Relaxed structures: La3YAs4

In La3YAs4, one Y atom in 4 was replaced by Sc or Hf. All runs used one cell of 32 atoms, in which the atoms and the lattice relaxed.

La3YAs4 (I4/mmm), relaxed in LDA (VASP):
{"group": "I4/mmm", "cell": {"a": 5.991, "c": 11.951}, "sites": [["As", "4c", 0, 0.5, 0], ["As", "4e", 0, 0, 0.2441], ["La", "2b", 0, 0, 0.5], ["La", "4d", 0, 0.5, 0.25], ["Y", "2a", 0, 0, 0]]}

Sc substituting for Y in La3YAs4 (I4/mmm), 1 in 4, relaxed in LDA (VASP):
{"group": "I4/mmm", "cell": {"a": 8.456, "c": 23.82}, "sites": [["As", "4e", 0, 0, 0.1183], ["As", "4e", 0, 0, 0.3779], ["As", "8f", 0.25, 0.25, 0.25], ["As", "8g", 0, 0.5, 0.1279], ["As", "8h", 0.2457, 0.2457, 0], ["La", "4c", 0, 0.5, 0], ["La", "4e", 0, 0, 0.249], ["La", "16m", 0.2497, 0.2497, 0.1246], ["Sc", "2a", 0, 0, 0], ["Y", "2b", 0, 0, 0.5], ["Y", "4d", 0, 0.5, 0.25]]}

Hf substituting for Y in La3YAs4 (I4/mmm), 1 in 4, relaxed in LDA (VASP):
{"group": "I4/mmm", "cell": {"a": 8.437, "c": 23.779}, "sites": [["As", "4e", 0, 0, 0.1162], ["As", "4e", 0, 0, 0.3787], ["As", "8f", 0.25, 0.25, 0.25], ["As", "8g", 0, 0.5, 0.1277], ["As", "8h", 0.2391, 0.2391, 0], ["Hf", "2a", 0, 0, 0], ["La", "4c", 0, 0.5, 0], ["La", "4e", 0, 0, 0.2486], ["La", "16m", 0.2497, 0.2497, 0.1248], ["Y", "2b", 0, 0, 0.5], ["Y", "4d", 0, 0.5, 0.25]]}
